Relaxed point defects in BiCa2AsO6 (Cmc21)

Each is one defect in a periodic cell, named by the atoms that it adds and removes. Nearby atoms may have rearranged, and its site needn't be the most stable one. Unless it was free, the lattice is the bulk crystal's, which may come from another functional.

One O vacancy (As8Bi8Ca16O47, charge +2), loosely relaxed in r2SCAN:
79
Lattice="-8.872 0 5.5524 -8.872 0 -5.5524 0 -11.9262 0" pbc="T T T"
As -8.879 -3.71 -5.227
O -10.293 -3.008 -4.585
O -7.542 -2.866 -4.567
O -8.822 -5.272 -4.524
O -9.935 -11.859 -4.108
O -8.883 -8.144 -4.142
Bi -13.31 -7.065 -2.752
Ca -11.52 -10.638 -2.736
Bi -4.443 -7.023 -2.745
Ca -10.594 -4.76 -2.697
Ca -7.111 -4.687 -2.688
Ca -6.113 -10.57 -2.63
Bi -9.098 -1.279 -2.628
As -13.248 -2.183 -2.529
As -4.451 -2.153 -2.464
As -8.865 -8.137 -2.448
O -14.608 -2.975 -1.86
O -11.809 -2.85 -1.906
O -10.215 -8.944 -1.781
O -7.462 -8.872 -1.809
O -5.818 -2.918 -1.798
O -3.02 -2.834 -1.841
O -13.338 -0.633 -1.797
O -4.486 -0.573 -1.789
O -8.894 -6.576 -1.749
O -7.583 -0.074 -1.57
O -13.317 -9.77 -1.4
O -4.407 -9.715 -1.373
O -8.877 -3.711 -1.353
O -14.655 -6.014 -1.311
O -11.947 -6.017 -1.319
O -5.797 -5.988 -1.309
O -3.086 -5.979 -1.32
O -10.308 -0.113 -1.307
Ca -14.98 -1.402 -0.106
Bi -8.894 -10.851 -0.043
Bi -13.288 -4.91 0.02
Bi -4.443 -4.872 0.032
Ca -6.199 -1.291 0.005
Ca -2.674 -1.233 0.042
Ca -10.649 -7.261 0.082
Ca -15.996 -7.201 0.095
Ca -7.111 -7.235 0.082
Ca -1.741 -7.18 0.078
Ca -11.61 -1.307 0.116
As -13.388 -9.791 0.289
As -4.373 -9.756 0.324
As -8.867 -3.777 0.349
O -14.791 -9.067 0.937
O -11.989 -9.07 0.945
O -2.955 -9.032 0.93
O -13.461 -11.359 1.005
O -4.331 -11.329 1.009
O -5.777 -9.041 0.966
O -8.866 -5.344 1.025
O -10.243 -3.007 1.003
O -7.489 -3.007 0.99
O -4.424 -2.178 1.334
O -10.236 -11.876 1.417
O -7.526 -11.897 1.399
O -8.89 -8.223 1.389
O -13.359 -2.211 1.394
O -14.657 -5.91 1.463
O -11.943 -5.942 1.465
O -5.788 -5.943 1.465
O -3.085 -5.936 1.461
Bi -8.897 -1.084 2.732
Ca -6.158 -10.693 2.829
Ca -11.611 -10.635 2.771
Ca -10.629 -4.679 2.86
Ca -7.118 -4.72 2.857
As -8.847 -8.156 3.08
O -7.477 -8.929 3.732
O -10.192 -8.971 3.779
O -8.876 -6.598 3.78
O -10.28 -11.867 4.172
O -8.853 -3.711 4.183
O -7.547 -0.011 4.355
Bi -9.003 -10.664 5.344

One O vacancy (As8Bi8Ca16O47, charge +1, atomic moments summing to 0.6 μB), loosely relaxed in r2SCAN:
79
Lattice="-8.872 0 5.5524 -8.872 0 -5.5524 0 -11.9262 0" pbc="T T T"
As -8.842 -3.754 -5.248
O -10.216 -2.988 -4.597
O -7.443 -2.992 -4.634
O -8.835 -5.311 -4.534
O -8.909 -8.159 -4.158
O -10.203 -11.848 -4.142
Bi -13.305 -7.042 -2.767
Bi -4.46 -7.028 -2.751
Bi -8.856 -1.053 -2.808
Ca -11.581 -10.671 -2.703
Ca -6.16 -10.56 -2.656
Ca -10.58 -4.731 -2.701
Ca -7.101 -4.657 -2.712
As -8.901 -8.13 -2.462
As -13.267 -2.193 -2.504
As -4.4 -2.151 -2.48
O -14.665 -2.924 -1.858
O -11.883 -2.941 -1.864
O -10.263 -8.921 -1.806
O -7.496 -8.852 -1.822
O -8.924 -6.568 -1.765
O -5.798 -2.882 -1.837
O -3.001 -2.884 -1.841
O -13.271 -0.634 -1.778
O -4.402 -0.579 -1.792
O -7.476 -11.906 -1.373
O -13.353 -9.75 -1.382
O -4.436 -9.715 -1.365
O -8.84 -3.724 -1.383
O -10.189 -0.08 -1.364
O -14.663 -6 -1.323
O -11.944 -6.023 -1.322
O -5.811 -5.974 -1.32
O -3.093 -5.989 -1.328
Bi -8.883 -10.849 -0.003
Bi -13.288 -4.904 0.005
Bi -4.44 -4.882 0.02
Ca -11.501 -1.355 0.022
Ca -14.952 -1.343 -0.026
Ca -2.682 -1.254 0.047
Ca -10.652 -7.278 0.078
Ca -16.027 -7.178 0.084
Ca -7.149 -7.204 0.081
Ca -1.779 -7.227 0.072
Ca -6.172 -1.255 0.051
As -13.397 -9.767 0.309
As -4.453 -9.753 0.332
As -8.829 -3.794 0.312
O -13.507 -11.33 1.018
O -4.452 -11.325 1.015
O -11.974 -9.083 0.951
O -14.767 -8.985 0.953
O -5.855 -9.023 0.964
O -3.056 -9.018 0.969
O -8.822 -5.364 0.994
O -10.221 -3.064 0.974
O -7.453 -3.029 0.964
O -10.253 -11.924 1.425
O -8.903 -8.207 1.417
O -13.27 -2.192 1.378
O -4.413 -2.194 1.358
O -7.543 -11.905 1.461
O -11.948 -5.957 1.455
O -14.659 -5.906 1.454
O -5.785 -5.931 1.451
O -3.077 -5.922 1.455
Ca -11.605 -10.672 2.812
Ca -10.607 -4.717 2.842
Ca -7.109 -4.701 2.84
Bi -8.895 -1.105 2.763
Ca -6.205 -10.672 2.85
As -8.888 -8.165 3.11
O -10.257 -8.94 3.78
O -7.512 -8.928 3.765
O -8.895 -6.598 3.797
O -10.228 -11.895 4.195
O -8.855 -3.758 4.162
O -7.52 -0.064 4.333
Bi -8.942 -10.768 5.47

One Ca vacancy (As8Bi8Ca15O48, charge -2), loosely relaxed in r2SCAN:
79
Lattice="-8.872 0 5.5524 -8.872 0 -5.5524 0 -11.9262 0" pbc="T T T"
As -8.942 -3.727 -5.221
O -7.518 -3.023 -4.609
O -10.292 -2.879 -4.619
O -9.066 -5.242 -4.451
O -7.494 -11.873 -4.109
O -10.202 -11.786 -4.111
O -8.994 -8.317 -4.13
Ca -7.198 -4.794 -2.754
Bi -8.896 -1.049 -2.811
Ca -6.152 -10.681 -2.685
Ca -11.538 -10.594 -2.698
Bi -13.352 -7.025 -2.696
Ca -10.674 -4.673 -2.718
As -8.866 -8.196 -2.466
As -4.468 -2.212 -2.456
As -13.343 -2.141 -2.494
O -14.755 -2.852 -1.864
O -11.952 -2.887 -1.858
O -7.481 -8.944 -1.802
O -8.832 -6.616 -1.798
O -5.871 -2.952 -1.837
O -3.061 -2.933 -1.83
O -13.316 -0.578 -1.798
O -10.226 -8.923 -1.712
O -4.475 -0.648 -1.741
O -4.379 -9.759 -1.399
O -13.307 -9.738 -1.356
O -14.554 -5.854 -1.354
O -8.902 -3.75 -1.41
O -5.841 -6.051 -1.31
O -11.878 -6.021 -1.331
O -3.11 -6.005 -1.321
O -7.531 -0.061 -1.333
O -10.242 -0.025 -1.327
Bi -8.863 -10.848 0.007
Bi -17.671 -10.742 -0.007
Bi -13.243 -4.87 0.027
Bi -4.498 -4.931 0.006
Ca -6.221 -1.319 0.042
Ca -10.595 -7.263 0.053
Ca -7.151 -7.269 0.069
Ca -1.613 -7.136 0.078
Ca -15.052 -1.262 0.067
Ca -11.582 -1.24 0.077
Ca -2.717 -1.145 0.056
As -13.282 -9.803 0.341
As -4.384 -9.729 0.295
As -8.897 -3.804 0.287
O -11.85 -9.081 0.934
O -5.817 -9.042 0.899
O -3.016 -8.955 0.933
O -8.887 -5.376 0.946
O -10.291 -3.065 0.933
O -7.517 -3.055 0.945
O -13.209 -11.412 0.956
O -4.36 -11.292 1.007
O -14.619 -9.127 1.107
O -7.485 -11.922 1.449
O -8.906 -8.212 1.356
O -11.876 -6.001 1.433
O -13.333 -2.203 1.403
O -4.455 -2.166 1.363
O -10.196 -11.913 1.454
O -5.855 -5.971 1.455
O -3.139 -5.918 1.46
O -14.529 -5.727 1.524
Bi -13.342 -7.023 2.727
Ca -6.152 -10.652 2.825
Ca -11.487 -10.601 2.824
Ca -10.623 -4.753 2.836
Bi -8.84 -1.073 2.811
Ca -7.173 -4.781 2.926
As -8.85 -8.116 3.062
O -7.495 -8.964 3.581
O -8.922 -6.502 3.602
O -10.239 -8.838 3.76
O -10.19 -11.901 4.222
O -8.928 -3.757 4.189
O -7.481 -0.021 4.223

One Ca vacancy (As8Bi8Ca15O48, charge -1, atomic moments summing to 0.9 μB), loosely relaxed in r2SCAN:
79
Lattice="-8.872 0 5.5524 -8.872 0 -5.5524 0 -11.9262 0" pbc="T T T"
As -8.962 -3.722 -5.219
O -7.542 -3.017 -4.6
O -10.321 -2.894 -4.605
O -9.075 -5.241 -4.45
O -7.486 -11.851 -4.101
O -10.197 -11.785 -4.105
O -8.977 -8.317 -4.135
Ca -7.23 -4.777 -2.762
Bi -8.878 -1.039 -2.805
Ca -6.133 -10.68 -2.678
Ca -11.529 -10.606 -2.683
Ca -10.686 -4.644 -2.743
As -8.853 -8.197 -2.474
As -13.397 -2.161 -2.469
As -4.474 -2.245 -2.472
O -7.467 -8.937 -1.803
O -8.83 -6.615 -1.802
O -12.069 -2.984 -1.768
O -5.875 -2.981 -1.84
O -3.08 -2.974 -1.83
O -4.48 -0.674 -1.775
O -13.313 -0.596 -1.786
O -10.217 -8.917 -1.72
O -4.361 -9.711 -1.391
O -14.531 -5.802 -1.389
O -8.928 -3.748 -1.42
O -13.299 -9.718 -1.342
O -5.838 -6.068 -1.345
O -11.892 -6.024 -1.336
O -3.119 -6.033 -1.34
O -7.519 -0.059 -1.328
O -10.239 -0.04 -1.318
Bi -8.857 -10.861 0.018
Bi -17.681 -10.741 -0.001
Ca -10.556 -7.283 0.04
Bi -13.213 -4.91 -0.001
Bi -4.501 -4.924 -0.021
Ca -6.226 -1.33 0.043
Ca -7.15 -7.288 0.054
Ca -1.588 -7.145 0.071
Ca -15.068 -1.251 0.08
Ca -11.589 -1.229 0.093
Ca -2.724 -1.138 0.067
As -4.371 -9.715 0.307
As -8.92 -3.808 0.276
As -13.247 -9.786 0.356
O -11.799 -9.084 0.935
O -5.796 -9.022 0.927
O -8.907 -5.383 0.933
O -10.317 -3.082 0.929
O -7.532 -3.071 0.932
O -13.21 -11.401 0.962
O -4.343 -11.288 0.99
O -3.023 -8.926 0.974
O -14.538 -9.063 1.167
O -8.888 -8.208 1.358
O -11.902 -5.984 1.403
O -5.859 -5.968 1.435
O -3.144 -5.921 1.446
O -13.336 -2.282 1.377
O -4.458 -2.195 1.39
O -10.192 -11.917 1.464
O -14.5 -5.681 1.51
O -7.474 0 1.454
Bi -13.347 -7.039 2.744
Ca -6.149 -10.653 2.835
Ca -11.461 -10.591 2.834
Bi -4.481 -7.025 2.781
Ca -10.615 -4.747 2.835
Bi -8.832 -1.067 2.823
Ca -7.209 -4.753 2.888
As -8.824 -8.104 3.063
O -7.459 -8.933 3.581
O -8.915 -6.483 3.588
O -5.962 -2.832 3.696
O -10.208 -8.826 3.773
O -10.195 -11.907 4.232
O -8.951 -3.754 4.193
O -7.483 -0.008 4.23

One Bi vacancy (As8Bi7Ca16O48, charge -3), loosely relaxed in r2SCAN:
79
Lattice="-8.872 0 5.5524 -8.872 0 -5.5524 0 -11.9262 0" pbc="T T T"
As -8.872 -3.859 -5.266
O -8.873 -5.426 -4.566
O -10.283 -3.154 -4.64
O -7.46 -3.155 -4.642
O -8.872 -8.141 -4.194
O -10.384 -0.132 -3.953
O -7.359 -0.132 -3.953
Bi -8.873 -1.022 -2.827
Ca -11.52 -10.686 -2.736
Ca -6.224 -10.687 -2.735
Ca -10.612 -4.713 -2.734
Ca -7.135 -4.714 -2.734
As -8.872 -8.124 -2.508
As -13.266 -2.192 -2.453
As -4.48 -2.192 -2.453
O -10.29 -8.813 -1.875
O -7.456 -8.814 -1.875
O -8.873 -6.554 -1.792
O -14.619 -3.009 -1.814
O -11.881 -2.97 -1.838
O -5.865 -2.972 -1.838
O -3.126 -3.007 -1.813
O -13.237 -0.646 -1.733
O -4.51 -0.646 -1.732
O -13.296 -9.715 -1.377
O -4.448 -9.715 -1.377
O -8.873 -3.841 -1.401
O -10.226 -11.869 -1.259
O -7.52 -11.87 -1.258
O -14.679 -6.002 -1.338
O -11.97 -5.997 -1.348
O -5.775 -5.998 -1.349
O -3.066 -6.002 -1.338
Ca -15.998 -7.293 0.045
Ca -1.747 -7.293 0.044
Ca -10.604 -7.206 0.037
Ca -7.14 -7.207 0.037
Bi -13.329 -4.865 -0.027
Bi -4.417 -4.866 -0.025
Bi -8.873 -10.781 0.057
Ca -15.126 -1.23 0.095
Ca -11.535 -1.184 0.097
Ca -6.21 -1.184 0.097
Ca -2.618 -1.229 0.097
As -13.252 -9.728 0.319
As -4.493 -9.728 0.318
As -8.872 -3.789 0.287
O -11.868 -8.947 0.923
O -5.877 -8.947 0.923
O -10.29 -3.075 0.893
O -7.456 -3.074 0.893
O -13.247 -11.28 1.025
O -4.496 -11.28 1.025
O -14.613 -8.943 0.977
O -3.134 -8.942 0.979
O -8.872 -5.346 1.016
O -10.222 -11.818 1.441
O -7.525 -11.818 1.441
O -8.871 -8.074 1.379
O -14.662 -5.95 1.43
O -11.95 -5.919 1.429
O -5.797 -5.918 1.429
O -3.082 -5.949 1.429
O -13.296 -2.2 1.404
O -4.449 -2.2 1.404
Bi -13.291 -7.06 2.751
Bi -4.455 -7.057 2.75
Ca -10.623 -4.676 2.823
Ca -7.124 -4.678 2.823
Ca -11.494 -10.685 2.93
Ca -6.25 -10.688 2.93
Bi -8.874 -1.014 2.939
As -8.872 -8.093 3.074
O -10.297 -8.787 3.672
O -7.445 -8.787 3.671
O -8.871 -6.527 3.779
O -8.873 -3.803 4.146
O -10.372 -0.177 4.129
O -7.375 -0.176 4.131

One Bi vacancy (As8Bi7Ca16O48, charge -2, atomic moments summing to 0.9 μB), loosely relaxed in r2SCAN:
79
Lattice="-8.872 0 5.5524 -8.872 0 -5.5524 0 -11.9262 0" pbc="T T T"
As -8.872 -3.85 -5.273
O -8.872 -5.426 -4.604
O -10.274 -3.148 -4.621
O -7.468 -3.149 -4.622
O -8.872 -8.127 -4.188
O -10.386 -0.131 -3.997
O -7.358 -0.132 -3.997
Bi -8.872 -1.002 -2.852
Ca -11.528 -10.669 -2.753
Ca -6.216 -10.669 -2.753
Ca -10.61 -4.716 -2.725
Ca -7.136 -4.717 -2.725
As -8.873 -8.109 -2.506
As -13.273 -2.195 -2.447
As -4.473 -2.194 -2.448
O -10.278 -8.82 -1.865
O -7.468 -8.82 -1.864
O -8.873 -6.538 -1.795
O -14.631 -3.003 -1.806
O -11.88 -2.958 -1.831
O -5.867 -2.958 -1.832
O -3.116 -3.002 -1.806
O -13.252 -0.649 -1.722
O -4.495 -0.648 -1.722
O -13.292 -9.737 -1.376
O -4.453 -9.738 -1.376
O -8.872 -3.787 -1.383
O -10.217 -11.879 -1.28
O -7.528 -11.878 -1.28
O -14.678 -6.004 -1.331
O -11.974 -5.994 -1.342
O -5.77 -5.994 -1.343
O -3.068 -6.003 -1.331
Bi -8.873 -10.778 0.015
Ca -15.995 -7.296 0.044
Ca -1.749 -7.295 0.043
Ca -10.608 -7.201 0.041
Ca -7.136 -7.201 0.04
Bi -13.332 -4.872 -0.013
Bi -4.413 -4.87 -0.01
Ca -15.104 -1.297 0.093
Ca -2.641 -1.297 0.094
Ca -11.549 -1.195 0.082
Ca -6.196 -1.195 0.082
As -13.244 -9.739 0.319
As -4.5 -9.739 0.319
As -8.872 -3.755 0.309
O -11.854 -8.968 0.921
O -5.89 -8.968 0.922
O -10.271 -3.025 0.945
O -7.473 -3.025 0.944
O -13.227 -11.288 1.039
O -4.517 -11.288 1.039
O -14.61 -8.963 0.973
O -3.135 -8.962 0.974
O -8.872 -5.322 1.011
O -10.201 -11.827 1.446
O -7.543 -11.827 1.446
O -8.872 -8.088 1.363
O -14.662 -5.954 1.439
O -3.081 -5.954 1.438
O -11.952 -5.921 1.436
O -5.793 -5.922 1.436
O -13.289 -2.201 1.41
O -4.457 -2.201 1.41
Bi -13.292 -7.06 2.763
Bi -4.452 -7.058 2.764
Ca -10.621 -4.692 2.831
Ca -7.124 -4.693 2.83
Ca -11.518 -10.665 2.916
Ca -6.227 -10.665 2.916
Bi -8.873 -0.958 2.895
As -8.873 -8.097 3.06
O -10.295 -8.798 3.661
O -7.45 -8.798 3.661
O -8.873 -6.526 3.757
O -8.872 -3.739 4.135
O -10.358 -0.207 4.136
O -7.388 -0.206 4.136

One As vacancy (As7Bi8Ca16O48, charge -5), loosely relaxed in r2SCAN:
79
Lattice="-8.872 0 5.5524 -8.872 0 -5.5524 0 -11.9262 0" pbc="T T T"
Bi -8.872 -10.686 -5.489
As -8.871 -3.814 -5.251
O -8.872 -8.526 -4.795
O -10.276 -3.072 -4.647
O -7.466 -3.071 -4.648
O -8.871 -5.38 -4.547
O -10.251 -11.816 -4.106
O -7.492 -11.815 -4.107
Bi -8.872 -1.08 -2.79
Ca -11.45 -10.535 -2.629
Ca -6.294 -10.534 -2.628
Ca -10.491 -4.869 -2.585
Ca -7.253 -4.869 -2.586
As -13.29 -2.218 -2.451
As -4.456 -2.218 -2.451
O -14.684 -2.983 -1.839
O -11.91 -2.991 -1.83
O -5.835 -2.991 -1.83
O -3.061 -2.982 -1.839
O -13.307 -0.673 -1.715
O -4.438 -0.673 -1.716
O -8.872 -6.139 -1.517
O -13.366 -9.725 -1.355
O -4.378 -9.725 -1.355
O -8.872 -3.448 -1.359
O -10.227 -0.124 -1.403
O -7.517 -0.124 -1.403
O -10.374 -9.202 -1.313
O -7.367 -9.201 -1.312
O -14.734 -6.024 -1.328
O -12.045 -6.022 -1.333
O -5.698 -6.022 -1.333
O -3.01 -6.023 -1.328
Bi -8.871 -10.462 -0.324
Ca -10.487 -7.294 -0.218
Ca -7.256 -7.294 -0.218
Bi -13.371 -4.915 0.007
Bi -4.373 -4.915 0.007
Ca -16.077 -7.318 0.118
Ca -1.667 -7.318 0.118
Ca -15.078 -1.188 0.07
Ca -11.517 -1.2 0.076
Ca -6.227 -1.2 0.076
Ca -2.665 -1.189 0.071
As -13.317 -9.739 0.338
As -4.426 -9.74 0.338
As -8.872 -3.71 0.324
O -13.279 -11.325 0.982
O -4.464 -11.326 0.982
O -14.727 -9.032 0.978
O -3.015 -9.033 0.977
O -10.29 -3.001 0.959
O -7.453 -3.001 0.958
O -12.024 -8.923 1.071
O -5.718 -8.923 1.072
O -8.871 -5.199 1.172
O -8.872 -8.099 1.314
O -11.954 -5.905 1.422
O -5.789 -5.905 1.422
O -13.325 -2.184 1.405
O -4.419 -2.184 1.406
O -10.308 -11.889 1.466
O -7.436 -11.889 1.466
O -14.673 -5.972 1.471
O -3.07 -5.972 1.47
Bi -8.872 -0.97 2.723
Ca -11.561 -10.685 2.821
Ca -6.183 -10.685 2.821
Bi -13.231 -7.07 2.752
Bi -4.512 -7.07 2.752
Ca -10.588 -4.719 2.808
Ca -7.156 -4.72 2.808
As -8.872 -8.107 3.008
O -10.289 -8.847 3.581
O -7.456 -8.848 3.582
O -8.872 -6.541 3.695
O -8.872 -3.808 4.162
O -10.293 -0.023 4.199
O -7.451 -0.022 4.199

One As vacancy (As7Bi8Ca16O48, charge -4, atomic moments summing to 0.8 μB), loosely relaxed in r2SCAN:
79
Lattice="-8.872 0 5.5524 -8.872 0 -5.5524 0 -11.9262 0" pbc="T T T"
Bi -8.872 -10.766 -5.475
As -8.871 -3.832 -5.255
O -8.872 -8.661 -4.808
O -8.871 -5.409 -4.564
O -10.271 -3.084 -4.642
O -7.471 -3.084 -4.643
O -10.227 -11.822 -4.11
O -7.516 -11.822 -4.111
Bi -8.871 -1.109 -2.746
Ca -11.454 -10.533 -2.628
Ca -6.289 -10.533 -2.628
Ca -10.495 -4.869 -2.592
Ca -7.248 -4.869 -2.592
As -13.299 -2.211 -2.446
As -4.446 -2.211 -2.446
O -14.706 -2.961 -1.84
O -11.921 -2.983 -1.821
O -5.824 -2.982 -1.821
O -3.04 -2.961 -1.839
O -13.334 -0.666 -1.709
O -4.411 -0.665 -1.709
O -8.872 -6.155 -1.546
O -13.36 -9.714 -1.364
O -4.384 -9.714 -1.365
O -8.871 -3.45 -1.351
O -10.232 -0.124 -1.4
O -7.511 -0.124 -1.399
O -10.365 -9.202 -1.323
O -7.38 -9.202 -1.323
O -14.741 -6.035 -1.33
O -12.053 -6.015 -1.341
O -5.691 -6.015 -1.341
O -3.003 -6.034 -1.33
Bi -8.872 -10.435 -0.337
Ca -10.491 -7.28 -0.224
Ca -7.253 -7.28 -0.224
Bi -13.377 -4.919 0.005
Bi -4.366 -4.919 0.006
Ca -16.052 -7.322 0.085
Ca -1.691 -7.322 0.085
Ca -15.063 -1.212 0.074
Ca -11.532 -1.197 0.085
Ca -6.211 -1.196 0.085
Ca -2.681 -1.212 0.074
As -13.324 -9.744 0.33
As -4.419 -9.744 0.329
As -8.871 -3.693 0.333
O -13.275 -11.331 0.969
O -4.468 -11.331 0.969
O -14.748 -9.055 0.96
O -2.995 -9.055 0.959
O -10.278 -2.974 0.98
O -7.465 -2.974 0.98
O -12.035 -8.922 1.065
O -5.708 -8.922 1.065
O -8.871 -5.194 1.155
O -8.872 -8.094 1.305
O -11.959 -5.899 1.418
O -5.784 -5.9 1.419
O -13.333 -2.177 1.41
O -4.411 -2.177 1.409
O -10.323 -11.915 1.513
O -7.421 -11.914 1.513
O -14.685 -5.996 1.455
O -3.058 -5.996 1.455
Bi -13.233 -7.07 2.747
Bi -4.51 -7.07 2.748
Bi -8.872 -0.971 2.709
Ca -11.565 -10.642 2.816
Ca -6.179 -10.642 2.816
Ca -10.59 -4.717 2.807
Ca -7.154 -4.717 2.806
As -8.872 -8.1 2.996
O -10.285 -8.837 3.584
O -7.46 -8.838 3.585
O -8.872 -6.546 3.711
O -8.872 -3.81 4.159
O -10.245 -11.853 4.259
O -7.498 -11.853 4.259

One interstitial O atom (As8Bi8Ca16O49, charge -2), loosely relaxed in r2SCAN:
81
Lattice="-8.872 0 5.5524 -8.872 0 -5.5524 0 -11.9262 0" pbc="T T T"
As -8.89 -3.816 -5.27
O -8.935 -5.387 -4.598
O -10.203 -2.99 -4.565
O -8.882 -8.18 -4.164
O -10.217 -11.862 -4.099
O -7.521 -0.003 -4.116
Bi -4.461 -7.085 -2.766
Bi -8.882 -1.088 -2.769
Ca -6.139 -10.765 -2.716
Ca -11.594 -10.682 -2.723
Bi -13.327 -6.944 -2.743
Ca -10.581 -4.703 -2.699
Ca -6.823 -4.533 -2.749
As -8.862 -8.183 -2.47
As -4.441 -2.337 -2.496
As -13.314 -2.16 -2.502
O -10.245 -8.973 -1.854
O -14.721 -2.874 -1.868
O -11.912 -2.891 -1.874
O -7.459 -8.914 -1.848
O -13.303 -0.582 -1.824
O -4.431 -0.627 -1.809
O -8.936 -6.646 -1.732
O -2.899 -2.666 -1.706
O -5.992 -2.641 -1.719
O -13.328 -9.686 -1.429
O -4.458 -9.719 -1.385
O -8.803 -3.801 -1.412
O -7.574 -11.906 -1.327
O -5.825 -6.065 -1.31
O -3.088 -6.076 -1.311
O -14.706 -5.953 -1.336
O -11.948 -5.963 -1.333
O -10.262 -0.045 -1.336
Bi -4.448 -4.88 -0.069
Bi -17.72 -10.834 0.004
Bi -8.934 -10.838 0.007
Ca -10.639 -7.282 0.002
Ca -16.039 -7.244 0.006
Ca -11.577 -1.306 0.043
Ca -6.159 -1.187 0.031
Ca -2.727 -1.203 0.032
Ca -7.182 -7.173 0.089
Ca -1.736 -7.191 0.083
Ca -15.035 -1.27 0.056
Bi -13.321 -4.878 0.182
As -13.337 -9.732 0.269
As -4.456 -9.709 0.308
As -8.863 -3.818 0.283
O -13.36 -11.293 0.945
O -14.74 -9.009 0.9
O -11.921 -9.045 0.909
O -5.853 -8.97 0.938
O -3.054 -8.983 0.94
O -16.308 -3.123 0.854
O -10.322 -3.139 0.855
O -4.463 -11.271 1.019
O -8.802 -5.382 0.969
O -7.555 -2.976 0.978
O -8.914 -8.175 1.388
O -14.714 -6.088 1.393
O -11.935 -6.102 1.394
O -3.09 -5.858 1.436
O -5.806 -5.85 1.436
O -4.446 -2.185 1.359
O -13.302 -1.921 1.374
O -10.256 -0.019 1.437
O -7.557 -11.855 1.454
O -13.319 -4.114 2.564
Ca -11.658 -10.8 2.839
Ca -6.191 -10.658 2.823
Ca -7.172 -4.672 2.846
Ca -10.935 -4.559 2.807
Bi -8.878 -1.087 2.789
As -8.936 -8.186 3.083
O -7.538 -8.956 3.693
O -10.327 -8.941 3.699
O -8.888 -6.651 3.826
O -8.955 -3.794 4.139
O -10.193 -11.918 4.226
O -7.501 -0.033 4.219

One interstitial O atom (As8Bi8Ca16O49, charge -1, atomic moments summing to 0.9 μB), loosely relaxed in r2SCAN:
81
Lattice="-8.872 0 5.5524 -8.872 0 -5.5524 0 -11.9262 0" pbc="T T T"
As -8.907 -3.801 -5.267
O -8.923 -5.368 -4.58
O -10.236 -3.004 -4.561
O -8.905 -8.166 -4.181
O -10.217 -11.859 -4.093
O -7.522 -11.92 -4.115
Bi -4.453 -7.096 -2.766
Ca -6.901 -4.542 -2.789
Bi -8.885 -1.081 -2.767
Ca -11.584 -10.667 -2.721
Ca -6.158 -10.729 -2.717
Ca -10.574 -4.734 -2.698
As -8.874 -8.167 -2.487
As -13.321 -2.202 -2.464
As -4.445 -2.246 -2.405
O -10.246 -8.957 -1.851
O -7.46 -8.884 -1.869
O -14.726 -2.932 -1.839
O -11.922 -2.942 -1.839
O -13.316 -0.629 -1.775
O -8.932 -6.628 -1.748
O -4.443 -0.596 -1.75
O -5.923 -2.736 -1.638
O -2.97 -2.743 -1.638
O -13.326 -9.716 -1.413
O -4.454 -9.724 -1.386
O -14.697 -6.04 -1.362
O -11.951 -6.044 -1.361
O -5.799 -5.974 -1.353
O -3.107 -5.978 -1.352
O -8.804 -3.788 -1.411
O -7.56 -11.922 -1.323
O -10.257 -0.04 -1.335
Bi -17.73 -10.826 0.007
Bi -8.921 -10.829 0.006
Ca -16.032 -7.283 0.022
Ca -10.623 -7.297 0.02
Ca -7.165 -7.166 0.038
Ca -1.744 -7.173 0.037
Bi -13.323 -4.957 0.041
Bi -4.45 -4.854 0
Ca -15.063 -1.272 0.036
Ca -11.573 -1.289 0.034
Ca -6.176 -1.195 0.08
Ca -2.717 -1.204 0.08
As -13.328 -9.759 0.284
As -4.453 -9.715 0.307
As -8.854 -3.804 0.284
O -14.731 -9.039 0.919
O -11.921 -9.048 0.921
O -5.851 -8.967 0.928
O -3.054 -8.973 0.929
O -16.339 -3.085 0.867
O -10.298 -3.095 0.867
O -13.334 -11.323 0.968
O -4.457 -11.27 1.036
O -8.832 -5.369 0.972
O -7.529 -2.999 0.988
O -8.876 -8.166 1.374
O -14.694 -6.083 1.39
O -11.951 -6.087 1.39
O -5.807 -5.891 1.432
O -3.094 -5.895 1.432
O -4.449 -2.194 1.395
O -13.318 -1.899 1.44
O -10.255 -0.001 1.437
O -7.559 -11.855 1.458
O -13.32 -3.955 2.312
Ca -11.624 -10.742 2.838
Ca -6.199 -10.653 2.828
Bi -4.453 -7.038 2.757
Ca -10.862 -4.553 2.766
Bi -8.884 -1.081 2.786
Ca -7.194 -4.725 2.854
As -8.911 -8.164 3.067
O -10.321 -8.89 3.684
O -7.534 -8.946 3.704
O -8.862 -6.622 3.803
O -8.962 -3.786 4.143
O -10.212 0 4.229
O -7.515 -0.031 4.217
